Relaxed surfaces of TiMoCo2Ge2 (P-42c)

Miller indices refer to the conventional cell with roughly a = 5.6 Å, c = 11.1 Å. A slab's termination, or an adsorbate's site, needn't be the most stable one. Unless it was free, the lattice is the bulk crystal's, which may come from another functional.

A (112) slab (32 Co, 32 Ge, 16 Mo and 16 Ti atoms), relaxed in r2SCAN+rVV10 with the first 48 atoms held:
96
Lattice="7.8709 0 0 0 13.6421 0 0 0 25.9702" pbc="T T F"
Ge 1.968 1.116 10.564
Ge 5.903 1.173 10.604
Ge 0 4.555 10.584
Ge 3.935 4.555 10.584
Ge 1.968 7.938 10.564
Ge 5.903 7.994 10.604
Ge 0 11.376 10.584
Ge 3.935 11.376 10.584
Co 0.041 2.302 11.36
Co 3.895 2.262 11.416
Co 1.933 5.67 11.421
Co 5.938 5.717 11.355
Co 0.041 9.083 11.416
Co 3.895 9.123 11.36
Co 2.002 12.491 11.421
Co 5.869 12.538 11.355
Ti 0 0.009 12.191
Mo 3.935 0.009 12.191
Mo 1.968 3.42 12.191
Ti 5.903 3.42 12.191
Mo 0 6.83 12.191
Ti 3.935 6.83 12.191
Mo 1.968 10.241 12.191
Ti 5.903 10.241 12.191
Ge 0 2.285 13.799
Ge 3.935 2.285 13.799
Ge 1.968 5.723 13.819
Ge 5.903 5.667 13.779
Ge 0 9.106 13.799
Ge 3.935 9.106 13.799
Ge 1.968 12.544 13.819
Ge 5.903 12.488 13.779
Co 3.976 0.031 14.574
Co 2.002 3.446 14.569
Co 5.869 3.399 14.636
Co 3.976 6.813 14.63
Co 7.83 6.852 14.574
Co 5.938 10.22 14.636
Co 1.933 10.267 14.569
Co 7.83 13.634 14.63
Ti 1.968 1.149 15.406
Mo 5.903 1.149 15.406
Ti 0 4.56 15.406
Mo 3.935 4.56 15.406
Ti 1.968 7.97 15.406
Mo 5.903 7.97 15.406
Mo 0 11.381 15.406
Ti 3.935 11.381 15.406
Ge 0.016 0.001 7.538
Ge 3.919 6.822 7.538
Ge 3.924 0.016 7.591
Ge 1.981 3.447 7.572
Ge 5.889 3.392 7.563
Ge 0.012 6.837 7.591
Ge 5.917 10.213 7.563
Ge 1.954 10.268 7.572
Co 5.935 1.13 8.214
Co 1.943 1.161 8.172
Co 7.84 4.54 8.211
Co 3.965 4.572 8.173
Co 1.992 7.982 8.172
Co 5.871 7.951 8.214
Co 3.967 11.361 8.211
Co 7.842 11.393 8.173
Mo 0.01 2.28 8.935
Mo 5.9 5.696 8.939
Mo 3.925 9.101 8.935
Mo 5.906 12.517 8.939
Ti 3.927 2.283 8.958
Ti 1.97 5.689 8.953
Ti 0.008 9.104 8.958
Ti 1.965 12.51 8.953
Ge 0.001 0.017 17.038
Ge 3.942 0.021 17.031
Ge 1.966 3.398 17.014
Ge 3.934 6.838 17.038
Ge 7.864 6.842 17.031
Ge 1.969 10.219 17.014
Ge 5.897 3.461 17.058
Ge 5.91 10.282 17.058
Co 5.944 1.187 17.798
Co 3.883 4.588 17.8
Co 5.862 8.008 17.798
Co 0.053 11.409 17.8
Co 1.937 1.13 17.872
Co 0.04 4.548 17.871
Co 1.998 7.951 17.872
Co 3.895 11.369 17.871
Mo 0.004 2.294 18.539
Mo 1.963 5.694 18.54
Mo 3.931 9.115 18.539
Mo 1.972 12.515 18.54
Ti 3.934 2.293 18.553
Ti 5.9 5.719 18.557
Ti 0.002 9.114 18.553
Ti 5.907 12.54 18.557

A (102) slab (24 Co, 24 Ge, 12 Mo and 12 Ti atoms), relaxed in r2SCAN+rVV10 with the first 24 atoms held:
72
Lattice="5.5656 0 0 0 15.7499 0 0 0 24.6188" pbc="T T F"
Co 1.387 0.052 11.287
Ge 0 2.007 11.349
Mo 2.783 1.983 11.325
Co 1.445 3.955 11.321
Ge 0 5.92 11.325
Mo 2.783 5.92 11.325
Co 1.445 7.886 11.328
Ge 0 9.833 11.3
Mo 2.783 9.858 11.325
Ge 0 13.795 11.325
Ti 2.783 13.795 11.325
Co 1.387 11.789 11.362
Ti 0 0.016 13.294
Co 4.121 1.981 13.296
Ti 0 3.954 13.294
Ge 2.783 3.954 13.294
Co 4.121 5.926 13.291
Ti 0 7.891 13.294
Ge 2.783 7.916 13.318
Co 4.179 9.897 13.256
Mo 0 11.829 13.294
Ge 2.783 11.829 13.294
Co 4.179 13.76 13.331
Ge 2.783 15.742 13.269
Ge 5.52 5.945 7.276
Ge 5.536 9.866 7.298
Ge 5.53 13.764 7.264
Ti 2.868 1.958 7.407
Co 1.449 7.901 7.447
Ge 0.188 1.974 7.472
Co 1.44 3.987 7.456
Mo 2.827 5.928 7.468
Mo 2.828 9.871 7.472
Co 1.461 11.825 7.456
Mo 2.827 13.79 7.46
Co 1.428 15.704 7.508
Ge 2.806 3.909 9.343
Ti 0.029 3.978 9.315
Co 4.096 5.922 9.347
Ti 0.02 7.885 9.298
Co 4.093 9.864 9.346
Ti 0.02 11.828 9.308
Co 4.151 13.824 9.312
Mo 5.562 15.738 9.339
Ge 2.789 0.02 9.37
Co 4.175 1.941 9.358
Ge 2.778 7.892 9.357
Ge 2.778 11.853 9.388
Ge 0.021 1.989 15.242
Ge 5.561 5.886 15.222
Ge 0.01 9.868 15.245
Co 1.432 0.025 15.29
Mo 2.785 1.985 15.277
Co 1.429 3.962 15.296
Mo 2.772 5.946 15.282
Co 1.355 7.851 15.302
Ti 2.801 9.831 15.304
Co 1.372 11.86 15.254
Ge 0.019 13.829 15.272
Mo 2.779 13.802 15.28
Co 4.194 2 17.113
Co 4.202 5.97 17.107
Mo 0.029 7.876 17.147
Co 4.179 13.796 17.119
Ti 0.071 0.032 17.217
Ge 2.92 0.024 17.23
Ti 0.072 3.961 17.213
Ge 2.947 3.987 17.189
Co 4.204 9.81 17.156
Ti 0.057 11.827 17.191
Ge 2.928 11.799 17.165
Ge 2.716 7.885 17.366

A (001) slab (16 Co, 16 Ge, 8 Mo and 8 Ti atoms), relaxed in r2SCAN+rVV10 with the first 20 atoms held:
48
Lattice="5.5656 0 0 0 11.1311 0 0 0 25.8426" pbc="T T F"
Ge 0 0 11.528
Mo 2.783 0 11.528
Ti 0 2.783 11.528
Ge 2.783 2.783 11.528
Ge 0 5.566 11.528
Mo 2.783 5.566 11.528
Ti 0 8.348 11.528
Ge 2.783 8.348 11.528
Co 1.445 1.387 12.921
Co 4.121 4.179 12.921
Co 1.445 6.952 12.921
Co 4.121 9.744 12.921
Ti 0 0 14.314
Ge 2.783 0 14.348
Ge 0 2.783 14.279
Mo 2.783 2.783 14.314
Ti 0 5.566 14.314
Ge 2.783 5.566 14.348
Ge 0 8.348 14.279
Mo 2.783 8.348 14.314
Co 1.514 1.547 7.526
Co 1.514 7.112 7.526
Ge 2.803 5.53 8.643
Ge 2.803 11.096 8.643
Ge 5.527 2.801 8.713
Ge 5.527 8.367 8.713
Mo 2.837 2.84 8.789
Ti 5.553 5.549 8.778
Mo 2.837 8.406 8.789
Ti 5.553 11.115 8.778
Co 4.137 1.362 10.146
Co 1.421 4.199 10.145
Co 4.137 6.928 10.146
Co 1.421 9.765 10.145
Co 4.151 1.438 15.696
Co 1.409 4.135 15.697
Co 4.151 7.004 15.696
Co 1.409 9.701 15.697
Mo 0.052 2.732 17.047
Mo 0.052 8.297 17.047
Ge 0.019 0.038 17.128
Ti 2.766 0.014 17.076
Ge 0.019 5.604 17.128
Ti 2.766 5.579 17.076
Ge 2.747 2.763 17.201
Ge 2.747 8.329 17.201
Co 4.321 4.061 18.315
Co 4.321 9.627 18.315

A (110) slab (24 Co, 24 Ge, 12 Mo and 12 Ti atoms), relaxed in r2SCAN+rVV10 with the first 24 atoms held:
72
Lattice="7.8709 0 0 0 11.1426 0 0 0 24.6137" pbc="T T F"
Ti 0 0 11.326
Mo 3.935 0 11.326
Ge 0 2.786 11.326
Ge 3.935 2.786 11.326
Co 5.869 4.179 11.285
Ti 0 5.571 11.326
Mo 3.935 5.571 11.326
Ge 0 8.357 11.326
Ge 3.935 8.357 11.326
Co 2.002 9.75 11.285
Co 2.002 4.179 11.367
Co 5.869 9.75 11.367
Ge 5.903 0.035 13.294
Co 0.041 1.392 13.328
Co 3.895 1.392 13.26
Mo 1.968 2.786 13.294
Ti 5.903 2.786 13.294
Ge 5.903 5.537 13.294
Ge 1.968 5.606 13.294
Co 3.976 6.964 13.26
Co 7.83 6.964 13.328
Ti 1.968 8.357 13.294
Mo 5.903 8.357 13.294
Ge 1.968 11.108 13.294
Ge 7.869 2.727 7.248
Ge 0.002 8.298 7.248
Ti 3.915 0.07 7.42
Ti 3.956 5.642 7.42
Mo 0.005 0.035 7.466
Ge 3.944 2.962 7.478
Co 1.935 4.206 7.46
Co 5.953 4.217 7.521
Mo 7.866 5.607 7.466
Ge 3.927 8.534 7.478
Co 1.918 9.788 7.521
Co 5.935 9.777 7.46
Co 7.831 1.364 9.315
Ti 1.935 2.804 9.317
Mo 5.927 2.781 9.339
Co 0.039 6.936 9.315
Mo 1.943 8.352 9.339
Ti 5.936 8.375 9.317
Ge 1.977 0.044 9.375
Co 3.974 1.382 9.359
Ge 1.981 5.546 9.371
Ge 5.894 5.615 9.375
Co 3.897 6.954 9.359
Ge 5.89 11.118 9.371
Ge 0.014 2.787 15.248
Ge 3.917 2.798 15.248
Ge 3.954 8.37 15.248
Ge 7.857 8.358 15.248
Ti 3.912 0.023 15.299
Co 5.936 4.144 15.309
Co 1.934 4.173 15.258
Ti 3.959 5.594 15.299
Mo 7.854 5.564 15.282
Co 1.935 9.716 15.309
Co 5.937 9.745 15.258
Mo 0.017 11.135 15.282
Co 7.848 1.42 17.11
Co 0.023 6.991 17.11
Ge 5.9 0.113 17.189
Co 3.943 1.431 17.159
Ti 1.955 2.779 17.197
Mo 5.903 2.863 17.159
Ge 1.971 5.684 17.189
Co 3.928 7.002 17.159
Ti 5.916 8.35 17.197
Mo 1.968 8.434 17.159
Ge 1.963 0.006 17.328
Ge 5.908 5.577 17.328

A (111) slab (24 Co, 24 Ge, 12 Mo and 12 Ti atoms), relaxed in r2SCAN+rVV10 with the first 28 atoms held:
72
Lattice="7.8709 0 0 3.9354 11.8171 0 0 0 25.8324" pbc="T T F"
Ti 1.968 0.661 11.061
Mo 5.903 0.661 11.061
Ge 3.935 6.569 11.061
Ge 7.871 6.569 11.061
Co 5.938 7.897 11.486
Co 9.804 7.869 11.563
Ge 1.968 3.255 11.977
Ge 5.903 3.32 12
Ti 3.935 9.196 11.988
Mo 7.871 9.196 11.988
Co 7.912 4.612 12.42
Co 3.895 4.589 12.485
Ge 3.935 0.005 12.916
Ge 7.871 0.005 12.916
Ti 5.903 5.914 12.916
Mo 9.839 5.914 12.916
Co 5.869 1.333 13.342
Co 2.002 1.306 13.419
Mo 3.935 2.632 13.844
Ti 7.871 2.632 13.844
Ge 5.903 8.508 13.832
Ge 9.839 8.573 13.855
Co 3.976 9.842 14.34
Co 7.83 9.865 14.275
Ge 3.935 5.259 14.772
Ge 7.871 5.259 14.772
Mo 5.903 11.167 14.772
Ti 9.839 11.167 14.772
Ge 3.941 8.041 7.498
Ge 7.86 8.063 7.572
Co 9.854 9.265 7.894
Co 5.874 9.293 7.967
Ti 7.84 10.621 8.339
Mo 3.943 10.605 8.39
Ge 1.977 4.735 8.489
Ge 5.891 4.663 8.476
Co 3.966 5.977 8.728
Co 7.836 5.94 8.785
Ge 7.89 1.315 9.123
Mo 5.899 7.263 9.156
Ti 9.844 7.291 9.165
Ge 3.934 1.406 9.329
Co 1.951 2.636 9.643
Co 5.942 2.608 9.701
Ti 3.933 3.948 10.106
Mo 7.882 3.907 10.077
Ge 9.824 9.839 10.151
Ge 5.911 9.893 10.187
Co 3.894 11.163 10.579
Co 7.906 11.159 10.619
Co 9.87 6.554 15.24
Co 5.873 6.527 15.255
Ge 5.903 1.981 15.715
Ge 1.971 2.052 15.73
Mo 3.967 7.861 15.694
Ti 7.833 7.884 15.71
Co 3.978 3.317 16.144
Co 7.833 3.302 16.235
Ti 1.964 4.627 16.633
Mo 5.903 4.654 16.594
Ge 3.937 10.541 16.624
Ge 7.855 10.552 16.624
Co 1.92 0.059 17.038
Co 5.933 0.008 17.141
Ti 3.933 1.336 17.477
Mo 7.866 1.322 17.472
Ge 9.825 7.358 17.534
Ge 5.903 7.159 17.633
Co 3.921 8.602 17.885
Co 7.858 8.608 17.939
Ti 5.886 9.801 18.356
Mo 9.839 9.868 18.376

A (113) slab (32 Co, 32 Ge, 16 Mo and 16 Ti atoms), relaxed in r2SCAN+rVV10 with the first 38 atoms held:
96
Lattice="7.8709 0 0 3.9354 16.2341 0 0 0 26.1549" pbc="T T F"
Co 3.895 12.922 11.015
Co 7.912 12.872 11.062
Ge 1.968 2.417 11.402
Ge 5.903 2.369 11.352
Ti 3.935 10.51 11.377
Mo 7.871 10.51 11.377
Co 1.933 0.036 11.687
Co 9.873 16.211 11.743
Ge 3.935 5.736 12.052
Ge 7.871 5.736 12.052
Ti 5.903 13.853 12.052
Mo 9.839 13.853 12.052
Co 7.83 3.324 12.413
Co 3.976 3.374 12.366
Ti 3.935 0.962 12.727
Mo 7.871 0.962 12.727
Ge 5.903 9.055 12.702
Ge 9.839 9.103 12.752
Co 2.002 6.722 13.037
Co 5.869 6.663 13.093
Ti 1.968 4.305 13.403
Mo 5.903 4.305 13.403
Ge 3.935 12.422 13.403
Ge 7.871 12.422 13.403
Co 7.83 10.06 13.716
Co 3.976 10.01 13.763
Mo 3.935 7.648 14.078
Ti 7.871 7.648 14.078
Ge 5.903 15.741 14.053
Ge 9.839 15.789 14.103
Co 5.938 13.349 14.444
Co 9.804 13.408 14.388
Ge 3.935 2.874 14.753
Ge 7.871 2.874 14.753
Mo 5.903 10.991 14.753
Ti 9.839 10.991 14.753
Co 3.895 0.462 15.114
Co 7.912 0.512 15.067
Ge 9.89 14.628 7.548
Ge 3.942 1.807 8.148
Ge 7.883 1.791 8.229
Co 7.893 15.648 8.402
Co 4.008 15.589 8.469
Mo 3.816 13.276 8.772
Ti 7.962 13.328 8.782
Ge 1.96 5.155 8.861
Ge 5.915 5.201 8.88
Co 5.883 2.811 9
Co 2.005 2.785 9.055
Mo 1.986 0.428 9.339
Ti 5.908 0.394 9.31
Ge 7.856 8.544 9.52
Ge 3.952 8.544 9.581
Co 3.907 6.164 9.725
Co 7.902 6.202 9.693
Mo 3.95 3.794 9.969
Ti 7.863 3.796 9.992
Ge 5.885 11.946 9.959
Ge 9.851 11.861 10.027
Co 9.807 9.526 10.41
Co 5.938 9.58 10.372
Mo 1.963 7.16 10.656
Ti 5.912 7.155 10.665
Ge 3.949 15.273 10.741
Ge 7.866 15.27 10.733
Ge 1.983 6.185 15.433
Ti 3.941 14.339 15.407
Mo 7.859 14.353 15.409
Ge 5.894 6.262 15.472
Co 1.95 3.789 15.846
Co 5.94 3.894 15.762
Mo 1.972 1.429 16.09
Ti 5.88 1.447 16.118
Ge 3.939 9.552 16.13
Ge 7.86 9.559 16.124
Co 3.888 7.199 16.435
Co 7.91 7.163 16.507
Mo 7.863 4.8 16.709
Ge 9.832 12.869 16.75
Ti 3.938 4.768 16.761
Ge 5.907 12.901 16.804
Co 5.865 10.547 17.11
Co 9.867 10.487 17.161
Ge 7.817 0.005 17.441
Ti 5.9 8.144 17.414
Mo 9.839 8.139 17.373
Ge 3.952 0.099 17.55
Co 7.912 13.9 17.732
Co 3.894 13.803 17.797
Ge 6.45 3.231 18.103
Mo 3.928 11.475 18.054
Ti 7.871 11.48 18.061
Co 1.889 0.937 18.337
Co 5.939 0.982 18.364
Ti 5.886 14.849 18.612
Mo 9.831 14.776 18.67

A (110) slab (48 Co, 48 Ge, 24 Mo and 24 Ti atoms), relaxed in r2SCAN+rVV10:
144
Lattice="7.8709 0 0 0 22.2852 0 0 0 26.575" pbc="T T F"
Ge 5.914 5.577 7.346
Co 0.011 1.557 7.446
Ge 1.967 5.622 7.429
Ge 2.016 0.211 7.524
Ti 2 2.837 7.467
Mo 5.93 2.958 7.499
Co 0.005 6.989 7.526
Mo 1.979 8.278 7.498
Ti 5.898 8.277 7.465
Co 4.103 1.416 7.569
Co 3.928 6.956 7.569
Ge 5.822 11.6 7.762
Ge 3.878 19.382 9.164
Ti 7.83 0.04 9.281
Co 2.005 9.706 9.314
Ti 0.073 11.119 9.34
Ge 3.973 13.937 9.263
Co 1.964 20.885 9.307
Mo 3.918 22.211 9.34
Ge 0.015 2.804 9.416
Ge 3.96 2.753 9.412
Co 2.021 4.147 9.405
Co 5.881 4.151 9.396
Mo 3.97 5.538 9.389
Ti 7.856 5.582 9.379
Ge 3.957 8.367 9.395
Ge 7.854 8.386 9.399
Co 5.873 9.805 9.378
Mo 3.893 11.12 9.367
Ge 7.835 14.056 9.411
Co 2.006 15.3 9.447
Co 5.878 15.352 9.406
Ti 0.023 16.733 9.353
Mo 3.923 16.73 9.402
Ge 0.003 19.616 9.419
Co 5.83 20.851 9.38
Mo 5.87 19.486 11.237
Ge 5.899 0.012 11.283
Co 3.889 1.359 11.32
Mo 1.979 2.75 11.346
Ge 1.974 5.589 11.341
Co 3.985 6.965 11.327
Ge 1.959 11.074 11.34
Ge 5.916 11.164 11.334
Co 0.043 12.487 11.305
Co 3.896 12.487 11.25
Mo 1.978 13.872 11.267
Ti 5.881 13.916 11.28
Ge 1.954 16.715 11.301
Ge 5.912 16.676 11.315
Co 3.967 18.052 11.251
Co 7.832 18.067 11.29
Ti 1.997 19.465 11.262
Ge 1.955 22.218 11.296
Co 0.04 1.367 11.36
Ti 5.903 2.752 11.375
Ge 5.906 5.525 11.376
Co 7.829 6.962 11.402
Ti 1.972 8.335 11.368
Mo 5.915 8.34 11.359
Co 1.928 15.29 13.21
Ge 3.936 19.48 13.249
Ge 7.858 19.476 13.224
Co 5.932 20.877 13.216
Ge 0.005 2.747 13.322
Ge 3.938 2.756 13.32
Co 1.934 4.157 13.265
Mo 0.006 5.539 13.315
Ti 3.939 5.543 13.309
Ge 3.935 8.337 13.326
Co 5.945 9.726 13.265
Mo 0.007 11.113 13.303
Ti 3.938 11.113 13.301
Ge 3.933 13.898 13.255
Ge 7.866 13.89 13.253
Co 5.937 15.299 13.31
Ti 3.932 16.685 13.266
Mo 7.865 16.682 13.26
Co 1.926 20.869 13.31
Ti 3.933 22.256 13.274
Mo 7.864 22.255 13.272
Co 5.943 4.147 13.365
Ge 0.013 8.333 13.351
Co 1.938 9.734 13.359
Ge 1.955 0.022 15.241
Co 7.831 12.509 15.215
Ti 1.968 13.894 15.2
Mo 5.892 13.893 15.229
Ge 1.965 16.668 15.199
Ge 5.897 16.732 15.234
Co 0.042 18.104 15.173
Co 3.886 18.108 15.248
Mo 1.955 19.483 15.216
Ti 5.898 19.478 15.207
Ge 5.912 22.217 15.235
Co 3.975 1.344 15.325
Co 7.828 1.344 15.27
Mo 5.893 2.73 15.309
Ti 1.99 2.773 15.295
Ge 1.959 5.533 15.26
Ge 5.917 5.572 15.274
Co 0.039 6.924 15.285
Co 3.904 6.909 15.324
Mo 2.001 8.344 15.338
Ti 5.874 8.322 15.313
Ge 5.916 11.076 15.279
Ge 1.972 11.154 15.292
Co 3.982 12.502 15.255
Co 5.865 4.157 17.128
Ge 0.036 2.913 17.164
Co 1.993 4.21 17.169
Mo 3.948 5.588 17.173
Ti 7.848 5.59 17.222
Ge 7.868 8.474 17.156
Co 2.041 9.709 17.195
Mo 3.953 11.068 17.235
Ge 3.911 13.896 17.163
Ge 7.856 13.946 17.159
Co 1.989 15.294 17.179
Co 5.85 15.29 17.17
Ti 0.015 16.725 17.196
Mo 3.901 16.681 17.186
Ge 0.017 19.528 17.176
Ge 3.914 19.509 17.18
Co 1.998 20.948 17.197
Mo 3.978 22.262 17.208
Ti 7.798 22.261 17.235
Ge 3.898 2.794 17.312
Co 5.907 9.742 17.268
Ti 0.041 11.182 17.294
Co 5.866 20.848 17.261
Ge 3.993 8.239 17.411
Ge 2.049 0.458 18.813
Co 3.768 12.559 19.006
Co 3.943 18.099 19.006
Co 7.866 18.131 19.049
Ge 5.855 11.353 19.051
Co 7.86 12.7 19.129
Ti 5.871 13.98 19.108
Mo 1.941 14.101 19.076
Ge 5.904 16.764 19.146
Ti 1.973 19.419 19.11
Mo 5.892 19.421 19.077
Ge 1.957 16.719 19.229

A (110) slab (48 Co, 48 Ge, 24 Mo and 24 Ti atoms), relaxed in r2SCAN+rVV10:
144
Lattice="7.8709 0 0 0 22.2852 0 0 0 26.575" pbc="T T F"
Co 0.007 1.567 7.45
Ge 1.966 5.615 7.432
Ge 5.906 5.616 7.361
Ge 2.012 0.227 7.527
Ti 1.993 2.856 7.48
Mo 5.928 2.985 7.507
Co 0.017 6.983 7.517
Mo 1.975 8.298 7.495
Ti 5.888 8.357 7.476
Co 4.1 1.432 7.567
Co 3.911 6.96 7.56
Ge 5.769 11.227 7.581
Ge 3.973 13.963 9.249
Ge 3.877 19.407 9.165
Ti 7.827 0.057 9.292
Co 2.006 9.682 9.311
Ti 0.013 11.085 9.328
Ti 0.015 16.745 9.338
Co 1.966 20.906 9.304
Mo 3.92 22.232 9.344
Ge 0.011 2.812 9.428
Ge 3.961 2.762 9.423
Co 2.019 4.147 9.419
Co 5.881 4.162 9.401
Mo 3.96 5.542 9.394
Ti 7.864 5.585 9.384
Ge 3.946 8.332 9.412
Ge 7.86 8.354 9.414
Mo 3.945 11.07 9.365
Ge 7.838 14.061 9.388
Co 2.005 15.314 9.434
Co 5.88 15.377 9.395
Mo 3.927 16.749 9.388
Ge 0.006 19.637 9.419
Co 5.831 20.867 9.381
Co 5.871 9.715 9.469
Co 3.903 12.503 11.214
Mo 1.979 13.881 11.243
Co 3.968 18.065 11.238
Mo 5.871 19.499 11.238
Ge 5.897 0.021 11.295
Co 3.889 1.368 11.33
Co 3.977 6.951 11.343
Ge 1.958 11.083 11.306
Ge 5.916 11.169 11.341
Co 0.039 12.496 11.277
Ti 5.885 13.924 11.25
Ge 1.953 16.725 11.286
Ge 5.913 16.686 11.306
Co 7.832 18.08 11.275
Ti 1.998 19.474 11.259
Ge 1.954 22.23 11.304
Co 0.036 1.376 11.37
Mo 1.977 2.756 11.365
Ti 5.901 2.76 11.391
Ge 5.905 5.522 11.388
Ge 1.974 5.585 11.358
Co 7.837 6.948 11.417
Ti 1.971 8.337 11.371
Mo 5.917 8.317 11.392
Ge 3.934 13.901 13.234
Ge 7.868 13.892 13.232
Co 1.93 15.293 13.195
Mo 7.867 16.683 13.243
Ge 3.94 19.484 13.241
Ge 7.856 19.48 13.216
Co 5.933 20.885 13.221
Ge 0.003 2.749 13.343
Ge 3.937 2.759 13.341
Co 1.933 4.156 13.281
Mo 0.004 5.54 13.332
Ti 3.939 5.544 13.325
Ge 3.931 8.341 13.334
Co 5.945 9.732 13.278
Mo 0.01 11.12 13.287
Ti 3.935 11.12 13.283
Co 5.938 15.299 13.294
Ti 3.932 16.687 13.25
Co 1.925 20.875 13.297
Ti 3.936 22.263 13.292
Mo 7.861 22.263 13.288
Co 5.941 4.15 13.38
Ge 0.015 8.337 13.359
Co 1.938 9.742 13.354
Ge 1.955 0.026 15.234
Co 3.981 12.51 15.245
Co 7.835 12.519 15.205
Ti 1.97 13.902 15.184
Mo 5.894 13.898 15.21
Ge 1.966 16.665 15.187
Ge 5.897 16.728 15.217
Co 0.034 18.09 15.158
Co 3.894 18.094 15.232
Mo 1.954 19.46 15.183
Ti 5.9 19.48 15.204
Co 7.832 1.353 15.298
Mo 5.892 2.738 15.332
Ti 1.986 2.782 15.325
Ge 1.958 5.544 15.269
Ge 5.918 5.582 15.289
Co 0.039 6.937 15.3
Co 3.903 6.922 15.337
Ti 5.873 8.332 15.316
Mo 2 8.356 15.337
Ge 5.917 11.088 15.271
Ge 1.974 11.164 15.28
Ge 5.913 22.226 15.269
Co 3.967 1.36 15.361
Co 5.866 4.171 17.141
Ge 7.86 13.954 17.147
Co 2 20.858 17.106
Ge 0.032 2.918 17.187
Co 1.991 4.235 17.18
Mo 3.944 5.606 17.187
Ti 7.856 5.602 17.237
Ge 7.865 8.495 17.156
Co 2.04 9.724 17.194
Mo 3.951 11.09 17.231
Ge 3.91 13.904 17.152
Co 1.99 15.304 17.174
Co 5.852 15.29 17.156
Ti 0.007 16.727 17.191
Mo 3.911 16.685 17.181
Ge 0.011 19.497 17.161
Ge 3.925 19.474 17.163
Mo 3.926 22.212 17.21
Ti 7.858 22.227 17.247
Ge 3.898 2.821 17.326
Co 5.905 9.763 17.271
Ti 0.044 11.199 17.283
Co 5.865 20.824 17.264
Ge 3.994 8.264 17.41
Ge 2.102 0.085 18.994
Ge 5.858 11.369 19.048
Co 3.77 12.575 19.008
Co 3.96 18.102 19.015
Co 7.864 12.709 19.125
Ti 5.878 13.999 19.095
Mo 1.943 14.128 19.068
Ge 5.905 16.758 19.143
Co 7.854 18.125 19.058
Mo 5.896 19.44 19.08
Ti 1.983 19.499 19.099
Ge 1.965 16.758 19.214
